Relaxed surfaces of CoNi2Si6 (Cmcm)

Miller indices refer to the conventional cell with roughly a = 5.3 Å, b = 16.0 Å, c = 5.3 Å. A slab's termination, or an adsorbate's site, needn't be the most stable one. Unless it was free, the lattice is the bulk crystal's, which may come from another functional.

A (131) slab (8 Co, 16 Ni and 48 Si atoms), relaxed in PBEsol:
72
Lattice="7.551 0 0 -1.865 9.8221 0 0 0 24.848" pbc="T T F"
Si 2.858 1.6 7.094
Si 6.639 1.62 7.053
Si 1.006 4.93 7.095
Si 4.73 4.921 7.093
Si 2.843 8.15 7.128
Si -0.867 8.182 7.096
Ni 4.757 2.717 7.749
Ni -0.911 5.991 7.746
Ni 4.767 9.263 7.743
Ni 0.967 2.727 7.754
Co 2.872 5.986 7.793
Co 0.987 9.277 7.801
Si 0.966 0.537 8.519
Si 4.743 0.531 8.518
Si 2.865 3.818 8.525
Si 6.634 3.82 8.541
Si 0.986 7.084 8.533
Si 4.75 7.079 8.55
Si 0.958 2.732 10.076
Si 4.766 2.733 10.073
Si -0.926 5.981 10.083
Si 2.89 6.001 10.063
Si 4.764 9.245 10.062
Si 0.992 9.261 10.055
Ni 0.965 0.532 10.855
Ni 4.747 0.54 10.863
Ni 2.863 3.805 10.858
Co 6.638 3.804 10.859
Ni 0.981 7.083 10.864
Co 4.76 7.098 10.877
Si 2.853 1.632 11.679
Si 6.635 1.651 11.67
Si 0.96 4.889 11.679
Si 4.765 4.911 11.655
Si -0.914 8.163 11.665
Si 2.88 8.163 11.656
Si 0.975 0.545 13.183
Si 4.732 0.544 13.192
Si 2.846 3.796 13.193
Si 6.652 3.818 13.169
Si 0.977 7.057 13.178
Si 4.759 7.076 13.169
Co 2.852 1.61 13.971
Ni 6.631 1.625 13.984
Co 0.974 4.904 13.989
Ni 4.749 4.902 13.99
Ni -0.904 8.176 13.993
Ni 2.865 8.167 13.985
Si 0.987 2.727 14.765
Si 4.722 2.706 14.785
Si -0.897 5.976 14.772
Si 2.846 5.974 14.775
Si 0.983 9.284 14.786
Si 4.755 9.269 14.793
Si 2.862 1.628 16.298
Si 6.625 1.623 16.315
Si 0.978 4.887 16.307
Si 4.746 4.89 16.323
Si -0.905 8.171 16.329
Si 2.869 8.176 16.33
Co 4.76 9.253 17.047
Ni 0.972 2.717 17.102
Co 4.74 2.722 17.055
Ni -0.906 5.98 17.094
Ni 2.855 5.991 17.099
Ni 0.98 9.267 17.105
Si 4.769 0.558 17.72
Si 0.928 0.526 17.752
Si 2.882 3.787 17.755
Si 6.606 3.778 17.753
Si 0.972 7.087 17.795
Si 4.753 7.107 17.754

A (130) slab (6 Co, 12 Ni and 36 Si atoms), relaxed in PBEsol:
54
Lattice="5.3286 0 0 0 11.3492 0 0 0 23.5084" pbc="T T F"
Ni 1.332 0.944 7.025
Si 2.742 2.849 6.99
Si 5.251 2.849 6.99
Co 1.332 4.734 7.043
Si 2.746 6.609 6.978
Si 5.247 6.609 6.978
Ni 1.332 8.52 7.014
Si 2.759 10.414 7.008
Si 5.234 10.414 7.008
Si 0.011 4.731 8.835
Si 2.653 4.731 8.835
Si 2.667 0.925 8.886
Si 5.326 0.925 8.886
Si 2.674 8.534 8.855
Si 5.319 8.534 8.855
Ni 3.996 2.843 8.993
Ni 3.996 6.624 8.999
Co 3.996 10.397 8.998
Co 1.332 0.959 10.774
Si 0.009 2.824 10.828
Si 2.655 2.824 10.828
Ni 1.332 4.728 10.761
Ni 1.332 8.507 10.758
Si 0.004 10.418 10.818
Si 2.66 10.418 10.818
Si 2.67 6.624 10.85
Si 5.323 6.624 10.85
Si 0.006 0.942 12.658
Si 2.658 0.942 12.658
Ni 3.996 2.838 12.747
Si 2.674 4.742 12.681
Si 5.319 4.742 12.681
Co 3.996 6.607 12.735
Si 2.669 8.497 12.691
Si 5.324 8.497 12.691
Ni 3.996 10.408 12.75
Ni 1.332 0.942 14.51
Ni 1.332 4.723 14.515
Co 1.332 8.518 14.51
Si 0.003 6.641 14.622
Si 2.662 6.641 14.622
Si 2.675 2.835 14.673
Si 5.318 2.835 14.673
Si 0.01 10.382 14.653
Si 2.655 10.382 14.653
Si 0.082 0.957 16.531
Si 2.583 0.957 16.531
Co 3.996 2.832 16.466
Si 0.077 4.717 16.518
Si 2.587 4.717 16.518
Ni 3.996 6.622 16.483
Si 0.095 8.502 16.5
Si 2.57 8.502 16.5
Ni 3.996 10.395 16.495

A (111) slab (6 Co, 12 Ni and 36 Si atoms), relaxed in PBEsol with the first 18 atoms held:
54
Lattice="7.551 0 0 1.8954 8.2441 0 0 0 24.4598" pbc="T T F"
Si 0.966 3.672 10.685
Si 4.736 3.668 10.702
Ni 2.851 4.993 11.005
Ni 6.626 4.98 11.002
Si 4.741 6.305 11.305
Si 8.511 6.301 11.322
Si 6.603 0.645 11.937
Si 2.858 0.652 11.907
Ni 0.955 1.951 12.228
Co 4.731 1.965 12.232
Si 2.852 3.238 12.529
Si 6.61 3.237 12.534
Si 6.627 5.871 13.148
Si 2.834 5.87 13.153
Co 8.506 7.144 13.45
Ni 4.731 7.158 13.453
Si 4.739 0.22 13.745
Si 0.932 0.213 13.775
Si 4.745 4.655 7.129
Si 8.515 4.633 7.171
Ni 2.853 5.948 7.384
Ni 6.633 5.959 7.385
Si 4.742 7.288 7.646
Si 8.52 7.298 7.602
Si 2.818 1.477 8.235
Si 6.658 1.485 8.205
Ni 4.742 2.802 8.517
Co 0.96 2.838 8.561
Si 2.853 4.119 8.802
Si 6.625 4.129 8.799
Si 2.868 6.778 9.467
Si 6.613 6.779 9.473
Ni 8.517 8.032 9.845
Co 4.74 8.023 9.858
Si 0.976 1.104 10.05
Si 4.715 1.103 10.072
Si 0.949 2.783 14.408
Si 4.731 2.787 14.393
Ni 2.839 4.106 14.603
Ni 6.616 4.121 14.602
Si 4.724 5.395 15.005
Si 8.508 5.398 14.983
Si 8.512 8.014 15.623
Si 4.728 8.02 15.654
Co 0.944 1.079 15.897
Ni 4.73 1.104 15.936
Si 2.807 2.409 16.275
Si 6.643 2.415 16.27
Si 2.863 4.859 16.842
Si 6.595 4.861 16.835
Co 4.729 6.212 17.05
Ni 8.506 6.188 17.074
Si 2.858 7.503 17.254
Si 6.605 7.48 17.287

A (031) slab (12 Co, 24 Ni and 72 Si atoms), relaxed in PBEsol:
108
Lattice="5.3501 0 0 0 22.6529 0 0 0 23.4857" pbc="T T F"
Si 1.304 0.02 6.992
Si 4.046 0.02 6.992
Co 2.675 1.926 7.032
Si 1.269 3.796 6.987
Si 4.081 3.796 6.987
Ni 2.675 5.726 7.02
Si 1.243 7.6 6.972
Si 4.107 7.6 6.972
Ni 2.675 9.494 6.995
Si 1.23 11.372 6.997
Si 4.12 11.372 6.997
Ni 2.675 13.244 7.003
Si 1.228 15.114 6.998
Si 4.122 15.114 6.998
Ni 2.675 16.984 7.017
Si 1.247 18.893 6.976
Si 4.103 18.893 6.976
Co 2.675 20.747 7.037
Si 1.363 1.913 8.847
Si 3.987 1.913 8.847
Si 1.332 9.493 8.842
Si 4.018 9.493 8.842
Si 1.35 20.784 8.827
Si 4.001 20.784 8.827
Si 1.341 5.687 8.865
Si 4.01 5.687 8.865
Si 1.319 13.247 8.862
Si 4.031 13.247 8.862
Si 1.327 16.99 8.857
Si 4.023 16.99 8.857
Ni 0 0.016 8.977
Ni 0 3.803 8.98
Ni 0 7.59 8.984
Co 0 11.35 8.997
Co 0 15.128 8.993
Ni 0 18.898 8.995
Co 2.675 5.7 10.737
Ni 2.675 9.471 10.747
Si 1.348 0.038 10.81
Si 4.002 0.038 10.81
Co 2.675 1.904 10.759
Si 1.364 3.802 10.811
Si 3.986 3.802 10.811
Si 1.349 7.561 10.822
Si 4.001 7.561 10.822
Si 1.329 11.362 10.813
Si 4.021 11.362 10.813
Ni 2.675 13.244 10.764
Si 1.315 15.133 10.831
Si 4.035 15.133 10.831
Ni 2.675 17.017 10.756
Si 1.33 18.896 10.845
Si 4.021 18.896 10.845
Ni 2.675 20.784 10.758
Si 1.345 1.922 12.64
Si 4.005 1.922 12.64
Ni 0 0.034 12.728
Ni 0 3.802 12.73
Si 1.36 5.685 12.654
Si 3.99 5.685 12.654
Ni 0 7.574 12.722
Si 1.346 9.457 12.673
Si 4.004 9.457 12.673
Ni 0 11.348 12.738
Si 1.326 13.257 12.663
Si 4.024 13.257 12.663
Co 0 15.118 12.748
Si 1.311 17.017 12.675
Si 4.039 17.017 12.675
Co 0 18.914 12.727
Si 1.327 20.78 12.675
Si 4.023 20.78 12.675
Ni 2.675 1.92 14.491
Co 2.675 5.69 14.493
Co 2.675 9.468 14.489
Ni 2.675 13.228 14.502
Ni 2.675 17.015 14.505
Ni 2.675 20.802 14.509
Si 1.348 3.828 14.628
Si 4.002 3.828 14.628
Si 1.356 7.571 14.624
Si 3.994 7.571 14.624
Si 1.343 11.325 14.644
Si 4.007 11.325 14.644
Si 1.335 15.131 14.621
Si 4.016 15.131 14.621
Si 1.312 18.905 14.639
Si 4.038 18.905 14.639
Si 1.325 0.034 14.659
Si 4.025 0.034 14.659
Co 0 0.071 16.449
Si 1.428 1.925 16.51
Si 3.922 1.925 16.51
Ni 0 3.834 16.469
Si 1.447 5.705 16.488
Si 3.903 5.705 16.488
Ni 0 7.574 16.483
Si 1.445 9.446 16.489
Si 3.905 9.446 16.489
Ni 0 11.324 16.49
Si 1.432 13.218 16.513
Si 3.918 13.218 16.513
Ni 0 15.092 16.466
Si 1.406 17.022 16.499
Si 3.944 17.022 16.499
Co 0 18.892 16.454
Si 1.371 20.798 16.494
Si 3.979 20.798 16.494

A (101) slab (12 Co, 24 Ni and 72 Si atoms), relaxed in PBEsol:
108
Lattice="7.551 0 0 0 16.0501 0 0 0 23.4894" pbc="T T F"
Ni 0.943 1.335 7.016
Co 4.71 1.339 7.05
Si 6.583 2.745 6.993
Si 2.846 2.761 6.99
Si 2.807 5.28 6.993
Si 6.622 5.264 6.99
Co 0.934 6.686 7.05
Ni 4.718 6.69 7.016
Si 2.808 8.099 7.014
Si 6.62 8.102 6.997
Si 2.83 10.593 6.979
Si 6.599 10.606 6.97
Ni 0.939 12.036 7.006
Ni 4.715 12.039 7.006
Si 2.824 13.469 6.97
Si 6.606 13.482 6.979
Si 2.844 15.973 6.997
Si 6.583 15.976 7.014
Si 4.712 2.656 8.847
Si 0.937 5.369 8.847
Si 0.958 10.683 8.838
Si 4.695 10.69 8.845
Si 0.919 13.385 8.845
Si 4.733 13.392 8.838
Si 4.734 -0.001 8.85
Si 0.94 2.665 8.861
Si 4.716 5.36 8.861
Si 0.958 8.026 8.85
Si 4.695 8.03 8.879
Si 0.919 16.045 8.879
Ni 2.827 4.015 9.002
Ni 6.602 4.01 9.002
Co 2.827 9.374 8.992
Ni 6.601 9.374 8.986
Ni 2.825 14.701 8.986
Co 6.603 14.701 8.992
Ni 0.936 12.028 10.749
Ni 4.712 12.047 10.749
Si 6.618 0.007 10.803
Co 0.943 1.349 10.752
Ni 4.709 1.334 10.765
Si 6.611 2.648 10.828
Si 2.816 2.656 10.829
Si 2.835 5.377 10.828
Si 6.592 5.369 10.829
Ni 0.934 6.691 10.765
Co 4.718 6.676 10.752
Si 2.843 8.018 10.803
Si 6.584 8.028 10.836
Si 2.828 10.689 10.813
Si 6.595 10.689 10.84
Si 2.82 13.386 10.84
Si 6.604 13.387 10.813
Si 2.809 16.048 10.836
Si 0.94 2.664 12.649
Si 4.716 5.361 12.649
Si 0.952 0.003 12.653
Si 4.708 2.663 12.677
Ni 2.824 4.022 12.741
Ni 6.6 4.003 12.741
Si 0.932 5.362 12.677
Si 0.918 8.032 12.687
Si 4.727 8.023 12.653
Ni 2.826 9.359 12.724
Co 6.593 9.374 12.737
Si 0.925 10.673 12.661
Si 4.719 10.681 12.66
Si 0.944 13.394 12.66
Si 4.701 13.402 12.661
Co 2.818 14.701 12.737
Ni 6.602 14.716 12.724
Si 4.693 16.043 12.687
Ni 0.935 1.349 14.503
Co 4.709 1.349 14.498
Co 0.933 6.676 14.498
Ni 4.711 6.676 14.503
Ni 0.934 12.035 14.487
Ni 4.709 12.04 14.487
Si 2.841 0.005 14.611
Si 6.578 0.001 14.639
Si 2.841 2.665 14.645
Si 6.617 5.36 14.645
Si 2.802 8.024 14.639
Si 6.617 8.02 14.611
Si 2.824 10.681 14.642
Si 6.596 10.69 14.629
Si 2.82 13.385 14.629
Si 6.599 13.395 14.642
Si 6.578 2.658 14.651
Si 2.803 5.367 14.651
Co 2.826 9.364 16.439
Co 6.601 14.711 16.439
Si 0.916 0.077 16.493
Si 4.728 0.074 16.475
Si 0.936 2.581 16.52
Si 4.705 2.568 16.51
Ni 2.821 4.014 16.484
Ni 6.596 4.011 16.484
Si 4.712 5.444 16.52
Si 0.93 5.457 16.51
Si 4.692 7.948 16.493
Si 0.953 7.951 16.475
Ni 6.593 9.36 16.474
Si 0.953 10.77 16.496
Si 4.69 10.786 16.5
Si 0.914 13.289 16.5
Si 4.729 13.305 16.496
Ni 2.818 14.715 16.474
